Relaxed crystal structures

Ti2Au (I4/mmm), relaxed in r2SCAN:
{"group": "I4/mmm", "cell": {"a": 3.019, "c": 11.183}, "sites": [["Ti", "4e", 0, 0, 0.3321], ["Au", "2a", 0, 0, 0]]}

Sc2Ru (I4/mmm), relaxed in r2SCAN:
{"group": "I4/mmm", "cell": {"a": 3.236, "c": 11.366}, "sites": [["Sc", "4e", 0, 0, 0.367], ["Ru", "2a", 0, 0, 0]]}

Sc2Rh (I4/mmm), relaxed in r2SCAN:
{"group": "I4/mmm", "cell": {"a": 3.242, "c": 11.058}, "sites": [["Sc", "4e", 0, 0, 0.357], ["Rh", "2a", 0, 0, 0]]}

Sc2Os (I4/mmm), relaxed in r2SCAN:
{"group": "I4/mmm", "cell": {"a": 3.226, "c": 11.652}, "sites": [["Sc", "4e", 0, 0, 0.3691], ["Os", "2a", 0, 0, 0]]}

Lu2Os (I4/mmm), relaxed in r2SCAN:
{"group": "I4/mmm", "cell": {"a": 3.333, "c": 12.476}, "sites": [["Lu", "4e", 0, 0, 0.3718], ["Os", "2a", 0, 0, 0]]}

Sc2Tc (I4/mmm), relaxed in r2SCAN:
{"group": "I4/mmm", "cell": {"a": 3.297, "c": 11.088}, "sites": [["Sc", "4e", 0, 0, 0.3656], ["Tc", "2a", 0, 0, 0]]}

Mg2Ir (I4/mmm), relaxed in r2SCAN:
{"group": "I4/mmm", "cell": {"a": 3.216, "c": 9.579}, "sites": [["Mg", "4e", 0, 0, 0.3529], ["Ir", "2a", 0, 0, 0]]}

Sc2Os (Fd-3m), relaxed in r2SCAN:
{"group": "Fd-3m", "origin": 2, "cell": {"a": 12.261}, "sites": [["Sc", "16d", 0.5, 0.5, 0.5], ["Sc", "48f", 0.3188, 0.125, 0.125], ["Os", "32e", 0.2889, 0.2889, 0.2889]]}

Sc2Os (Pnma), relaxed in r2SCAN:
{"group": "Pnma", "cell": {"a": 6.951, "b": 3.982, "c": 8.465}, "sites": [["Sc", "4c", 0.8493, 0.25, 0.06], ["Sc", "4c", 0.9786, 0.25, 0.6673], ["Os", "4c", 0.2444, 0.25, 0.1316]]}

Sc2Os (I4/mcm), relaxed in r2SCAN:
{"group": "I4/mcm", "cell": {"a": 6.357, "c": 5.938}, "sites": [["Sc", "8h", 0.1814, 0.6814, 0], ["Os", "4a", 0, 0, 0.25]]}
